Relaxed structures from a DFT study of an adlayer of CH3C on Mo/N-terminated β-Mo2N(001)

They can include metastable forms and reference structures, such as a clean host or a free molecule. Learned potentials proposed many of the starting structures, and made any amorphous part.

A slab (C2H3Mo72N36), relaxed in rev-vdW-DF2 with the first 72 atoms held:
113
Lattice="12.0037 0 0 -3.0009 9.0027 0 0 0 27.5" pbc="T T F"
Mo 1.511 1.5 6
Mo 7.512 1.5 6
Mo -1.49 4.501 6
Mo 4.511 4.501 6
Mo 1.51 7.502 6
Mo 7.512 7.502 6
N 0.01 0 6.094
N 6.012 0 6.094
N 3.011 3.001 6.094
N 9.013 3.001 6.094
N 0.01 6.002 6.094
N 6.012 6.002 6.094
Mo 4.511 1.5 6.189
Mo 10.513 1.5 6.189
Mo 1.511 4.501 6.189
Mo 7.512 4.501 6.189
Mo -1.49 7.502 6.189
Mo 4.511 7.502 6.189
Mo 3.011 0 7.997
Mo 9.013 0 7.997
Mo 0.01 3.001 7.997
Mo 6.012 3.001 7.997
Mo 3.011 6.002 7.997
Mo 9.013 6.002 7.997
N 1.511 1.5 8.091
N 7.512 1.5 8.091
N -1.49 4.501 8.091
N 4.511 4.501 8.091
N 1.51 7.502 8.091
N 7.512 7.502 8.091
Mo 0.01 0 8.185
Mo 6.012 0 8.185
Mo 3.011 3.001 8.185
Mo 9.013 3.001 8.185
Mo 0.01 6.002 8.185
Mo 6.012 6.002 8.185
Mo 4.511 1.5 9.993
Mo 10.513 1.5 9.993
Mo 1.511 4.501 9.993
Mo 7.512 4.501 9.993
Mo -1.49 7.502 9.993
Mo 4.511 7.502 9.993
N 3.011 0 10.088
N 9.013 0 10.088
N 0.01 3.001 10.088
N 6.012 3.001 10.088
N 3.011 6.002 10.088
N 9.013 6.002 10.088
Mo 1.511 1.5 10.182
Mo 7.512 1.5 10.182
Mo -1.49 4.501 10.182
Mo 4.511 4.501 10.182
Mo 1.51 7.502 10.182
Mo 7.512 7.502 10.182
Mo 0.01 0 11.99
Mo 6.012 0 11.99
Mo 3.011 3.001 11.99
Mo 9.013 3.001 11.99
Mo 0.01 6.002 11.99
Mo 6.012 6.002 11.99
N 4.511 1.5 12.084
N 10.513 1.5 12.084
N 1.511 4.501 12.084
N 7.512 4.501 12.084
N -1.49 7.502 12.084
N 4.511 7.502 12.084
Mo 3.011 0 12.178
Mo 9.013 0 12.178
Mo 0.01 3.001 12.178
Mo 6.012 3.001 12.178
Mo 3.011 6.002 12.178
Mo 9.013 6.002 12.178
N 5.997 0.022 14.051
N 3.012 3.009 14.058
N 9.025 2.99 14.083
N 0.01 5.994 14.058
N 6 6.012 14.083
N -2.976 8.981 14.052
Mo 1.523 1.492 14.153
Mo 4.457 1.459 14.245
Mo 7.51 1.516 14.168
Mo 10.524 1.478 14.243
Mo -1.492 4.492 14.174
Mo 4.513 4.509 14.174
Mo 7.513 4.503 14.187
Mo -1.435 7.545 14.243
Mo 1.498 7.51 14.153
Mo 4.501 7.526 14.243
Mo 7.514 7.486 14.169
Mo 1.511 4.502 14.274
Mo 0.006 0.007 16.049
Mo 3.011 0 15.996
Mo 9.014 0 15.99
Mo 0 2.978 15.991
Mo 3.021 6.026 15.991
Mo 3.013 8.994 16.049
Mo 3.005 2.995 16.058
Mo 6.103 3.102 16.07
Mo 8.897 3.106 16.086
Mo 6.125 5.895 16.087
Mo 8.922 5.902 16.068
Mo 0.013 6.007 16.058
N 1.52 1.486 16.331
N 7.508 1.457 16.32
N -1.437 4.487 16.321
N 4.456 4.515 16.319
N 1.499 7.515 16.332
N 7.516 7.545 16.324
C 7.515 4.504 17.122
C 7.499 4.483 18.657
H 6.759 3.764 19.056
H 8.481 4.197 19.079
H 7.246 5.472 19.084

A slab (C2H3Mo72N36), relaxed in rev-vdW-DF2 with the first 72 atoms held:
113
Lattice="12.0037 0 0 -3.0009 9.0027 0 0 0 27.5" pbc="T T F"
Mo 1.511 1.5 6
Mo 7.512 1.5 6
Mo -1.49 4.501 6
Mo 4.511 4.501 6
Mo 1.51 7.502 6
Mo 7.512 7.502 6
N 0.01 0 6.094
N 6.012 0 6.094
N 3.011 3.001 6.094
N 9.013 3.001 6.094
N 0.01 6.002 6.094
N 6.012 6.002 6.094
Mo 4.511 1.5 6.189
Mo 10.513 1.5 6.189
Mo 1.511 4.501 6.189
Mo 7.512 4.501 6.189
Mo -1.49 7.502 6.189
Mo 4.511 7.502 6.189
Mo 3.011 0 7.997
Mo 9.013 0 7.997
Mo 0.01 3.001 7.997
Mo 6.012 3.001 7.997
Mo 3.011 6.002 7.997
Mo 9.013 6.002 7.997
N 1.511 1.5 8.091
N 7.512 1.5 8.091
N -1.49 4.501 8.091
N 4.511 4.501 8.091
N 1.51 7.502 8.091
N 7.512 7.502 8.091
Mo 0.01 0 8.185
Mo 6.012 0 8.185
Mo 3.011 3.001 8.185
Mo 9.013 3.001 8.185
Mo 0.01 6.002 8.185
Mo 6.012 6.002 8.185
Mo 4.511 1.5 9.993
Mo 10.513 1.5 9.993
Mo 1.511 4.501 9.993
Mo 7.512 4.501 9.993
Mo -1.49 7.502 9.993
Mo 4.511 7.502 9.993
N 3.011 0 10.088
N 9.013 0 10.088
N 0.01 3.001 10.088
N 6.012 3.001 10.088
N 3.011 6.002 10.088
N 9.013 6.002 10.088
Mo 1.511 1.5 10.182
Mo 7.512 1.5 10.182
Mo -1.49 4.501 10.182
Mo 4.511 4.501 10.182
Mo 1.51 7.502 10.182
Mo 7.512 7.502 10.182
Mo 0.01 0 11.99
Mo 6.012 0 11.99
Mo 3.011 3.001 11.99
Mo 9.013 3.001 11.99
Mo 0.01 6.002 11.99
Mo 6.012 6.002 11.99
N 4.511 1.5 12.084
N 10.513 1.5 12.084
N 1.511 4.501 12.084
N 7.512 4.501 12.084
N -1.49 7.502 12.084
N 4.511 7.502 12.084
Mo 3.011 0 12.178
Mo 9.013 0 12.178
Mo 0.01 3.001 12.178
Mo 6.012 3.001 12.178
Mo 3.011 6.002 12.178
Mo 9.013 6.002 12.178
N 5.993 0.02 14.055
N 3.01 3.005 14.06
N 9.024 2.989 14.069
N 0.005 5.992 14.06
N 5.997 6.011 14.072
N -2.98 8.974 14.054
Mo 1.522 1.491 14.152
Mo 7.497 1.53 14.162
Mo 10.526 1.475 14.243
Mo -1.486 4.489 14.178
Mo 4.526 4.497 14.171
Mo 7.49 4.479 14.176
Mo 1.497 7.511 14.157
Mo 4.502 7.529 14.244
Mo 7.508 7.492 14.177
Mo 4.469 1.471 14.255
Mo 1.505 4.499 14.272
Mo -1.437 7.543 14.252
Mo 3.013 0.002 15.991
Mo 9.02 0 15.991
Mo 0.002 2.985 15.996
Mo 3.023 6.028 15.991
Mo 0.019 0.026 16.051
Mo 2.998 3.002 16.059
Mo 6.116 3.115 16.094
Mo 8.882 3.069 16.069
Mo 6.091 5.878 16.072
Mo 8.962 5.939 16.091
Mo 0.034 6.019 16.059
Mo 3.02 8.99 16.05
N 1.526 1.491 16.338
N 7.503 1.451 16.321
N -1.43 4.479 16.312
N 4.448 4.511 16.321
N 1.506 7.52 16.342
N 7.508 7.552 16.314
C 7.583 4.569 17.061
H 8.971 5.94 18.16
C 8.149 5.129 18.349
H 8.69 4.396 18.971
H 7.422 5.678 18.97

A slab (C4H6Mo72N36), relaxed in rev-vdW-DF2 with the first 72 atoms held:
118
Lattice="12.0037 0 0 -3.0009 9.0027 0 0 0 27.5" pbc="T T F"
Mo 1.511 1.5 6
Mo 7.512 1.5 6
Mo -1.49 4.501 6
Mo 4.511 4.501 6
Mo 1.51 7.502 6
Mo 7.512 7.502 6
N 0.01 0 6.094
N 6.012 0 6.094
N 3.011 3.001 6.094
N 9.013 3.001 6.094
N 0.01 6.002 6.094
N 6.012 6.002 6.094
Mo 4.511 1.5 6.189
Mo 10.513 1.5 6.189
Mo 1.511 4.501 6.189
Mo 7.512 4.501 6.189
Mo -1.49 7.502 6.189
Mo 4.511 7.502 6.189
Mo 3.011 0 7.997
Mo 9.013 0 7.997
Mo 0.01 3.001 7.997
Mo 6.012 3.001 7.997
Mo 3.011 6.002 7.997
Mo 9.013 6.002 7.997
N 1.511 1.5 8.091
N 7.512 1.5 8.091
N -1.49 4.501 8.091
N 4.511 4.501 8.091
N 1.51 7.502 8.091
N 7.512 7.502 8.091
Mo 0.01 0 8.185
Mo 6.012 0 8.185
Mo 3.011 3.001 8.185
Mo 9.013 3.001 8.185
Mo 0.01 6.002 8.185
Mo 6.012 6.002 8.185
Mo 4.511 1.5 9.993
Mo 10.513 1.5 9.993
Mo 1.511 4.501 9.993
Mo 7.512 4.501 9.993
Mo -1.49 7.502 9.993
Mo 4.511 7.502 9.993
N 3.011 0 10.088
N 9.013 0 10.088
N 0.01 3.001 10.088
N 6.012 3.001 10.088
N 3.011 6.002 10.088
N 9.013 6.002 10.088
Mo 1.511 1.5 10.182
Mo 7.512 1.5 10.182
Mo -1.49 4.501 10.182
Mo 4.511 4.501 10.182
Mo 1.51 7.502 10.182
Mo 7.512 7.502 10.182
Mo 0.01 0 11.99
Mo 6.012 0 11.99
Mo 3.011 3.001 11.99
Mo 9.013 3.001 11.99
Mo 0.01 6.002 11.99
Mo 6.012 6.002 11.99
N 4.511 1.5 12.084
N 10.513 1.5 12.084
N 1.511 4.501 12.084
N 7.512 4.501 12.084
N -1.49 7.502 12.084
N 4.511 7.502 12.084
Mo 3.011 0 12.178
Mo 9.013 0 12.178
Mo 0.01 3.001 12.178
Mo 6.012 3.001 12.178
Mo 3.011 6.002 12.178
Mo 9.013 6.002 12.178
N -0.004 6.014 14.048
N -2.977 8.991 14.048
N 6.011 0.01 14.086
N 2.999 3.019 14.082
N 9.025 2.983 14.082
N 6.013 5.991 14.086
Mo 1.535 1.492 14.173
Mo 4.46 1.464 14.176
Mo 7.53 1.488 14.195
Mo 10.522 1.469 14.249
Mo 1.502 4.533 14.249
Mo 4.494 4.514 14.195
Mo 7.563 4.538 14.176
Mo 10.489 4.51 14.173
Mo -1.49 7.502 14.232
Mo 1.49 7.535 14.167
Mo 4.511 7.502 14.191
Mo 7.532 7.469 14.167
Mo 0.01 3.001 15.992
Mo 0.004 6.018 16.046
Mo 3.011 6.021 15.997
Mo -2.984 8.986 16.046
Mo 6.012 8.984 15.997
Mo 3.097 0.101 16.088
Mo 5.888 0.122 16.086
Mo 3.123 2.9 16.086
Mo 8.901 3.102 16.086
Mo 6.136 5.88 16.086
Mo 8.927 5.901 16.088
Mo 6.012 3.001 16.172
N 7.569 1.431 16.343
N 1.472 1.504 16.33
N -1.453 4.498 16.33
N 4.454 4.571 16.343
N 1.494 7.49 16.329
N 7.529 7.515 16.33
C 4.563 1.569 17.098
C 7.46 4.433 17.098
C 4.541 1.59 18.635
C 7.484 4.412 18.635
H 3.783 0.893 19.042
H 4.299 2.592 19.039
H 7.728 3.41 19.039
H 8.241 5.109 19.041
H 5.513 1.292 19.074
H 6.512 4.707 19.074

A slab (C4H6Mo72N36), relaxed in rev-vdW-DF2 with the first 72 atoms held:
118
Lattice="12.0037 0 0 -3.0009 9.0027 0 0 0 27.5" pbc="T T F"
Mo 1.511 1.5 6
Mo 7.512 1.5 6
Mo -1.49 4.501 6
Mo 4.511 4.501 6
Mo 1.51 7.502 6
Mo 7.512 7.502 6
N 0.01 0 6.094
N 6.012 0 6.094
N 3.011 3.001 6.094
N 9.013 3.001 6.094
N 0.01 6.002 6.094
N 6.012 6.002 6.094
Mo 4.511 1.5 6.189
Mo 10.513 1.5 6.189
Mo 1.511 4.501 6.189
Mo 7.512 4.501 6.189
Mo -1.49 7.502 6.189
Mo 4.511 7.502 6.189
Mo 3.011 0 7.997
Mo 9.013 0 7.997
Mo 0.01 3.001 7.997
Mo 6.012 3.001 7.997
Mo 3.011 6.002 7.997
Mo 9.013 6.002 7.997
N 1.511 1.5 8.091
N 7.512 1.5 8.091
N -1.49 4.501 8.091
N 4.511 4.501 8.091
N 1.51 7.502 8.091
N 7.512 7.502 8.091
Mo 0.01 0 8.185
Mo 6.012 0 8.185
Mo 3.011 3.001 8.185
Mo 9.013 3.001 8.185
Mo 0.01 6.002 8.185
Mo 6.012 6.002 8.185
Mo 4.511 1.5 9.993
Mo 10.513 1.5 9.993
Mo 1.511 4.501 9.993
Mo 7.512 4.501 9.993
Mo -1.49 7.502 9.993
Mo 4.511 7.502 9.993
N 3.011 0 10.088
N 9.013 0 10.088
N 0.01 3.001 10.088
N 6.012 3.001 10.088
N 3.011 6.002 10.088
N 9.013 6.002 10.088
Mo 1.511 1.5 10.182
Mo 7.512 1.5 10.182
Mo -1.49 4.501 10.182
Mo 4.511 4.501 10.182
Mo 1.51 7.502 10.182
Mo 7.512 7.502 10.182
Mo 0.01 0 11.99
Mo 6.012 0 11.99
Mo 3.011 3.001 11.99
Mo 9.013 3.001 11.99
Mo 0.01 6.002 11.99
Mo 6.012 6.002 11.99
N 4.511 1.5 12.084
N 10.513 1.5 12.084
N 1.511 4.501 12.084
N 7.512 4.501 12.084
N -1.49 7.502 12.084
N 4.511 7.502 12.084
Mo 3.011 0 12.178
Mo 9.013 0 12.178
Mo 0.01 3.001 12.178
Mo 6.012 3.001 12.178
Mo 3.011 6.002 12.178
Mo 9.013 6.002 12.178
N 5.992 0.008 14.053
N 3.02 2.983 14.052
N 9.011 3.01 14.072
N 0.018 5.98 14.081
N 5.998 6.016 14.072
N -2.994 8.987 14.083
Mo 1.524 1.466 14.173
Mo 4.506 1.496 14.236
Mo 7.483 1.54 14.16
Mo 10.515 1.498 14.197
Mo -1.465 4.482 14.194
Mo 1.507 4.46 14.249
Mo 4.543 4.483 14.167
Mo 7.454 4.459 14.174
Mo -1.444 7.532 14.183
Mo 1.48 7.511 14.18
Mo 4.505 7.536 14.245
Mo 7.493 7.516 14.194
Mo 6.022 0.008 16.049
Mo 9.017 0.01 16.001
Mo 0 2.984 16.007
Mo 3.011 3 16.047
Mo 3.011 6.006 15.99
Mo 6.102 3.105 16.095
Mo 8.879 3.08 16.068
Mo 6.082 5.884 16.073
Mo -0.086 6.111 16.082
Mo -2.859 8.901 16.078
Mo -0.049 8.928 16.074
N 1.528 1.522 16.342
N 7.491 1.477 16.329
N -1.435 4.428 16.339
N 4.463 4.499 16.33
Mo 9.032 6.021 16.251
N 1.556 7.501 16.342
N 7.452 7.571 16.335
C 7.595 4.599 17.038
C -1.501 7.477 17.079
H 8.886 5.885 18.302
C 8.066 5.075 18.397
C -1.285 7.674 18.591
H -0.508 8.44 18.797
H 8.562 4.302 19.009
H 7.295 5.586 18.999
H -0.947 6.75 19.098
H -2.201 8.021 19.107

A slab (C4H6Mo72N36), relaxed in rev-vdW-DF2 with the first 72 atoms held:
118
Lattice="12.0037 0 0 -3.0009 9.0027 0 0 0 27.5" pbc="T T F"
Mo 1.511 1.5 6
Mo 7.512 1.5 6
Mo -1.49 4.501 6
Mo 4.511 4.501 6
Mo 1.51 7.502 6
Mo 7.512 7.502 6
N 0.01 0 6.094
N 6.012 0 6.094
N 3.011 3.001 6.094
N 9.013 3.001 6.094
N 0.01 6.002 6.094
N 6.012 6.002 6.094
Mo 4.511 1.5 6.189
Mo 10.513 1.5 6.189
Mo 1.511 4.501 6.189
Mo 7.512 4.501 6.189
Mo -1.49 7.502 6.189
Mo 4.511 7.502 6.189
Mo 3.011 0 7.997
Mo 9.013 0 7.997
Mo 0.01 3.001 7.997
Mo 6.012 3.001 7.997
Mo 3.011 6.002 7.997
Mo 9.013 6.002 7.997
N 1.511 1.5 8.091
N 7.512 1.5 8.091
N -1.49 4.501 8.091
N 4.511 4.501 8.091
N 1.51 7.502 8.091
N 7.512 7.502 8.091
Mo 0.01 0 8.185
Mo 6.012 0 8.185
Mo 3.011 3.001 8.185
Mo 9.013 3.001 8.185
Mo 0.01 6.002 8.185
Mo 6.012 6.002 8.185
Mo 4.511 1.5 9.993
Mo 10.513 1.5 9.993
Mo 1.511 4.501 9.993
Mo 7.512 4.501 9.993
Mo -1.49 7.502 9.993
Mo 4.511 7.502 9.993
N 3.011 0 10.088
N 9.013 0 10.088
N 0.01 3.001 10.088
N 6.012 3.001 10.088
N 3.011 6.002 10.088
N 9.013 6.002 10.088
Mo 1.511 1.5 10.182
Mo 7.512 1.5 10.182
Mo -1.49 4.501 10.182
Mo 4.511 4.501 10.182
Mo 1.51 7.502 10.182
Mo 7.512 7.502 10.182
Mo 0.01 0 11.99
Mo 6.012 0 11.99
Mo 3.011 3.001 11.99
Mo 9.013 3.001 11.99
Mo 0.01 6.002 11.99
Mo 6.012 6.002 11.99
N 4.511 1.5 12.084
N 10.513 1.5 12.084
N 1.511 4.501 12.084
N 7.512 4.501 12.084
N -1.49 7.502 12.084
N 4.511 7.502 12.084
Mo 3.011 0 12.178
Mo 9.013 0 12.178
Mo 0.01 3.001 12.178
Mo 6.012 3.001 12.178
Mo 3.011 6.002 12.178
Mo 9.013 6.002 12.178
N 5.998 0.012 14.048
N 3.024 2.989 14.048
N 9.012 3.011 14.086
N 0.022 5.984 14.082
N 6 6.02 14.082
N -2.99 8.992 14.086
Mo 1.53 1.468 14.167
Mo 4.511 1.5 14.232
Mo 7.492 1.534 14.167
Mo 10.513 1.501 14.19
Mo -1.473 4.488 14.195
Mo 1.519 4.47 14.25
Mo 4.536 4.493 14.173
Mo 7.461 4.465 14.176
Mo -1.439 7.539 14.176
Mo 1.486 7.511 14.173
Mo 4.503 7.534 14.249
Mo 7.494 7.515 14.194
Mo 6.006 0.016 16.046
Mo 9.013 0.019 15.997
Mo 0.01 2.982 15.997
Mo 3.018 2.984 16.046
Mo 3.011 6.002 15.992
Mo 6.097 3.102 16.088
Mo 8.889 3.123 16.085
Mo 6.124 5.9 16.086
Mo -0.102 6.104 16.087
Mo -2.867 8.881 16.085
Mo -0.075 8.902 16.087
Mo 9.013 6.002 16.172
N 1.527 1.513 16.33
N 7.496 1.488 16.33
N -1.434 4.432 16.343
N 4.473 4.505 16.33
N 1.548 7.499 16.33
N 7.455 7.572 16.343
C 7.565 4.569 17.097
C -1.543 7.435 17.097
C 7.541 4.588 18.635
C -1.518 7.416 18.635
H 6.811 3.862 19.041
H 7.26 5.579 19.04
H -1.225 6.428 19.04
H -0.796 8.15 19.04
H 8.524 4.329 19.073
H -2.503 7.664 19.074

A slab (C4H6Mo72N36), relaxed in rev-vdW-DF2 with the first 72 atoms held:
118
Lattice="12.0037 0 0 -3.0009 9.0027 0 0 0 27.5" pbc="T T F"
Mo 1.511 1.5 6
Mo 7.512 1.5 6
Mo -1.49 4.501 6
Mo 4.511 4.501 6
Mo 1.51 7.502 6
Mo 7.512 7.502 6
N 0.01 0 6.094
N 6.012 0 6.094
N 3.011 3.001 6.094
N 9.013 3.001 6.094
N 0.01 6.002 6.094
N 6.012 6.002 6.094
Mo 4.511 1.5 6.189
Mo 10.513 1.5 6.189
Mo 1.511 4.501 6.189
Mo 7.512 4.501 6.189
Mo -1.49 7.502 6.189
Mo 4.511 7.502 6.189
Mo 3.011 0 7.997
Mo 9.013 0 7.997
Mo 0.01 3.001 7.997
Mo 6.012 3.001 7.997
Mo 3.011 6.002 7.997
Mo 9.013 6.002 7.997
N 1.511 1.5 8.091
N 7.512 1.5 8.091
N -1.49 4.501 8.091
N 4.511 4.501 8.091
N 1.51 7.502 8.091
N 7.512 7.502 8.091
Mo 0.01 0 8.185
Mo 6.012 0 8.185
Mo 3.011 3.001 8.185
Mo 9.013 3.001 8.185
Mo 0.01 6.002 8.185
Mo 6.012 6.002 8.185
Mo 4.511 1.5 9.993
Mo 10.513 1.5 9.993
Mo 1.511 4.501 9.993
Mo 7.512 4.501 9.993
Mo -1.49 7.502 9.993
Mo 4.511 7.502 9.993
N 3.011 0 10.088
N 9.013 0 10.088
N 0.01 3.001 10.088
N 6.012 3.001 10.088
N 3.011 6.002 10.088
N 9.013 6.002 10.088
Mo 1.511 1.5 10.182
Mo 7.512 1.5 10.182
Mo -1.49 4.501 10.182
Mo 4.511 4.501 10.182
Mo 1.51 7.502 10.182
Mo 7.512 7.502 10.182
Mo 0.01 0 11.99
Mo 6.012 0 11.99
Mo 3.011 3.001 11.99
Mo 9.013 3.001 11.99
Mo 0.01 6.002 11.99
Mo 6.012 6.002 11.99
N 4.511 1.5 12.084
N 10.513 1.5 12.084
N 1.511 4.501 12.084
N 7.512 4.501 12.084
N -1.49 7.502 12.084
N 4.511 7.502 12.084
Mo 3.011 0 12.178
Mo 9.013 0 12.178
Mo 0.01 3.001 12.178
Mo 6.012 3.001 12.178
Mo 3.011 6.002 12.178
Mo 9.013 6.002 12.178
N 0.01 6.002 14.049
N 6.012 6.002 14.049
N 3 3.004 14.081
N 9.001 3.005 14.08
N -2.98 8.999 14.081
N 3.023 8.999 14.08
Mo 1.511 1.5 14.177
Mo 4.512 1.5 14.192
Mo 7.512 1.5 14.181
Mo 10.513 1.501 14.192
Mo 4.495 4.492 14.168
Mo 10.495 4.493 14.169
Mo 1.553 4.56 14.218
Mo 7.555 4.559 14.217
Mo -1.533 7.444 14.218
Mo 4.469 7.444 14.217
Mo 1.528 7.511 14.169
Mo 7.528 7.512 14.168
Mo 0.01 6.002 16.04
Mo 3.011 6.001 16.002
Mo 6.012 6.002 16.039
Mo 9.013 6.003 16.002
Mo 3.107 0.085 16.079
Mo 5.876 0.095 16.089
Mo 9.11 0.084 16.078
Mo 11.877 0.096 16.088
Mo -0.086 2.916 16.079
Mo 3.148 2.905 16.088
Mo 5.915 2.917 16.078
Mo 9.148 2.906 16.089
N 1.511 1.5 16.294
N 7.512 1.5 16.301
N -1.494 4.555 16.342
N 4.511 4.554 16.34
N 1.514 7.449 16.341
N 7.513 7.45 16.34
C 4.513 1.498 17.134
C 10.512 1.503 17.134
C 4.496 1.525 18.669
C 10.529 1.481 18.669
H 4.215 0.546 19.1
H 11.252 0.743 19.067
H 9.541 1.215 19.089
H 5.485 1.788 19.088
H 3.776 2.266 19.066
H 10.807 2.462 19.098

A slab (C6H9Mo72N36), relaxed in rev-vdW-DF2 with the first 72 atoms held:
123
Lattice="12.0037 0 0 -3.0009 9.0027 0 0 0 27.5" pbc="T T F"
Mo 1.511 1.5 6
Mo 7.512 1.5 6
Mo -1.49 4.501 6
Mo 4.511 4.501 6
Mo 1.51 7.502 6
Mo 7.512 7.502 6
N 0.01 0 6.094
N 6.012 0 6.094
N 3.011 3.001 6.094
N 9.013 3.001 6.094
N 0.01 6.002 6.094
N 6.012 6.002 6.094
Mo 4.511 1.5 6.189
Mo 10.513 1.5 6.189
Mo 1.511 4.501 6.189
Mo 7.512 4.501 6.189
Mo -1.49 7.502 6.189
Mo 4.511 7.502 6.189
Mo 3.011 0 7.997
Mo 9.013 0 7.997
Mo 0.01 3.001 7.997
Mo 6.012 3.001 7.997
Mo 3.011 6.002 7.997
Mo 9.013 6.002 7.997
N 1.511 1.5 8.091
N 7.512 1.5 8.091
N -1.49 4.501 8.091
N 4.511 4.501 8.091
N 1.51 7.502 8.091
N 7.512 7.502 8.091
Mo 0.01 0 8.185
Mo 6.012 0 8.185
Mo 3.011 3.001 8.185
Mo 9.013 3.001 8.185
Mo 0.01 6.002 8.185
Mo 6.012 6.002 8.185
Mo 4.511 1.5 9.993
Mo 10.513 1.5 9.993
Mo 1.511 4.501 9.993
Mo 7.512 4.501 9.993
Mo -1.49 7.502 9.993
Mo 4.511 7.502 9.993
N 3.011 0 10.088
N 9.013 0 10.088
N 0.01 3.001 10.088
N 6.012 3.001 10.088
N 3.011 6.002 10.088
N 9.013 6.002 10.088
Mo 1.511 1.5 10.182
Mo 7.512 1.5 10.182
Mo -1.49 4.501 10.182
Mo 4.511 4.501 10.182
Mo 1.51 7.502 10.182
Mo 7.512 7.502 10.182
Mo 0.01 0 11.99
Mo 6.012 0 11.99
Mo 3.011 3.001 11.99
Mo 9.013 3.001 11.99
Mo 0.01 6.002 11.99
Mo 6.012 6.002 11.99
N 4.511 1.5 12.084
N 10.513 1.5 12.084
N 1.511 4.501 12.084
N 7.512 4.501 12.084
N -1.49 7.502 12.084
N 4.511 7.502 12.084
Mo 3.011 0 12.178
Mo 9.013 0 12.178
Mo 0.01 3.001 12.178
Mo 6.012 3.001 12.178
Mo 3.011 6.002 12.178
Mo 9.013 6.002 12.178
N 6.01 0.001 14.082
N 3.011 2.998 14.082
N 9.011 3.002 14.082
N 0.009 6.003 14.082
N 6.012 5.999 14.082
N -2.991 9 14.082
Mo 1.523 1.489 14.194
Mo 4.507 1.496 14.168
Mo 7.5 1.512 14.194
Mo 10.512 1.499 14.198
Mo -1.503 4.513 14.194
Mo 1.509 4.5 14.198
Mo 4.524 4.49 14.194
Mo 7.507 4.496 14.168
Mo -1.495 7.497 14.168
Mo 1.498 7.514 14.195
Mo 4.51 7.501 14.198
Mo 7.525 7.491 14.194
Mo 0.006 2.997 15.998
Mo 3.007 5.998 15.999
Mo 6.008 8.999 15.999
Mo 5.891 0.125 16.082
Mo 3.14 2.884 16.081
Mo 8.892 3.126 16.081
Mo 6.141 5.885 16.081
Mo -0.111 6.127 16.082
Mo -2.862 8.886 16.081
Mo 3.014 0.003 16.204
Mo 6.015 3.004 16.204
Mo 9.016 6.005 16.204
N 7.557 1.456 16.354
N 1.472 1.552 16.353
N -1.446 4.457 16.354
N 4.473 4.553 16.353
N 1.555 7.458 16.354
N 7.474 7.554 16.353
C 4.514 1.503 17.077
C 7.516 4.504 17.077
C -1.487 7.506 17.077
C 4.55 1.541 18.616
C 7.554 4.541 18.616
C -1.45 7.545 18.616
H 5.296 2.272 18.989
H 8.294 5.278 18.988
H -0.709 8.28 18.988
H 4.826 0.564 19.057
H 3.578 1.835 19.056
H 7.838 3.565 19.056
H 6.58 4.826 19.058
H -1.17 6.569 19.058
H -2.424 7.834 19.057

A slab (C6H9Mo72N36), relaxed in rev-vdW-DF2 with the first 72 atoms held:
123
Lattice="12.0037 0 0 -3.0009 9.0027 0 0 0 27.5" pbc="T T F"
Mo 1.511 1.5 6
Mo 7.512 1.5 6
Mo -1.49 4.501 6
Mo 4.511 4.501 6
Mo 1.51 7.502 6
Mo 7.512 7.502 6
N 0.01 0 6.094
N 6.012 0 6.094
N 3.011 3.001 6.094
N 9.013 3.001 6.094
N 0.01 6.002 6.094
N 6.012 6.002 6.094
Mo 4.511 1.5 6.189
Mo 10.513 1.5 6.189
Mo 1.511 4.501 6.189
Mo 7.512 4.501 6.189
Mo -1.49 7.502 6.189
Mo 4.511 7.502 6.189
Mo 3.011 0 7.997
Mo 9.013 0 7.997
Mo 0.01 3.001 7.997
Mo 6.012 3.001 7.997
Mo 3.011 6.002 7.997
Mo 9.013 6.002 7.997
N 1.511 1.5 8.091
N 7.512 1.5 8.091
N -1.49 4.501 8.091
N 4.511 4.501 8.091
N 1.51 7.502 8.091
N 7.512 7.502 8.091
Mo 0.01 0 8.185
Mo 6.012 0 8.185
Mo 3.011 3.001 8.185
Mo 9.013 3.001 8.185
Mo 0.01 6.002 8.185
Mo 6.012 6.002 8.185
Mo 4.511 1.5 9.993
Mo 10.513 1.5 9.993
Mo 1.511 4.501 9.993
Mo 7.512 4.501 9.993
Mo -1.49 7.502 9.993
Mo 4.511 7.502 9.993
N 3.011 0 10.088
N 9.013 0 10.088
N 0.01 3.001 10.088
N 6.012 3.001 10.088
N 3.011 6.002 10.088
N 9.013 6.002 10.088
Mo 1.511 1.5 10.182
Mo 7.512 1.5 10.182
Mo -1.49 4.501 10.182
Mo 4.511 4.501 10.182
Mo 1.51 7.502 10.182
Mo 7.512 7.502 10.182
Mo 0.01 0 11.99
Mo 6.012 0 11.99
Mo 3.011 3.001 11.99
Mo 9.013 3.001 11.99
Mo 0.01 6.002 11.99
Mo 6.012 6.002 11.99
N 4.511 1.5 12.084
N 10.513 1.5 12.084
N 1.511 4.501 12.084
N 7.512 4.501 12.084
N -1.49 7.502 12.084
N 4.511 7.502 12.084
Mo 3.011 0 12.178
Mo 9.013 0 12.178
Mo 0.01 3.001 12.178
Mo 6.012 3.001 12.178
Mo 3.011 6.002 12.178
Mo 9.013 6.002 12.178
N 0.025 0.012 14.053
N 3.018 3.017 14.099
N 9.03 2.99 14.07
N 0.002 6.021 14.078
N 6.014 5.994 14.075
N 3.026 9.001 14.065
Mo 10.451 1.418 14.219
Mo 1.55 1.49 14.191
Mo 4.476 1.489 14.157
Mo 7.547 1.489 14.187
Mo 1.525 4.535 14.19
Mo 4.51 4.502 14.211
Mo 7.563 4.542 14.18
Mo 10.485 4.537 14.17
Mo -1.487 7.518 14.215
Mo 1.497 7.512 14.184
Mo 7.523 7.478 14.163
Mo 4.583 7.568 14.174
Mo 5.886 0.152 16.038
Mo -2.995 8.984 16.044
Mo 5.991 8.981 16.001
Mo 3.052 0.068 16.088
Mo 0.12 3.105 16.059
Mo 2.927 3.058 16.126
Mo 8.899 3.113 16.074
Mo 0.131 5.877 16.087
Mo 2.886 5.89 16.087
Mo 6.172 5.913 16.078
Mo 8.917 5.913 16.088
N 7.559 1.438 16.349
N 1.438 1.463 16.346
Mo 5.968 2.994 16.254
N -1.503 4.509 16.3
N 4.498 4.587 16.343
N 1.508 7.513 16.326
N 7.513 7.541 16.337
C 4.432 1.551 16.947
C 7.413 4.396 17.073
C 1.532 4.469 17.135
H 3.162 0.239 18.226
C 3.95 1.077 18.312
H 6.083 3.112 18.31
C 6.924 3.908 18.422
C 1.56 4.434 18.672
H 4.736 0.608 18.93
H 3.43 1.846 18.911
H 7.68 3.379 19.025
H 6.43 4.682 19.034
H 1.067 3.534 19.082
H 2.595 4.45 19.068
H 1.043 5.306 19.113
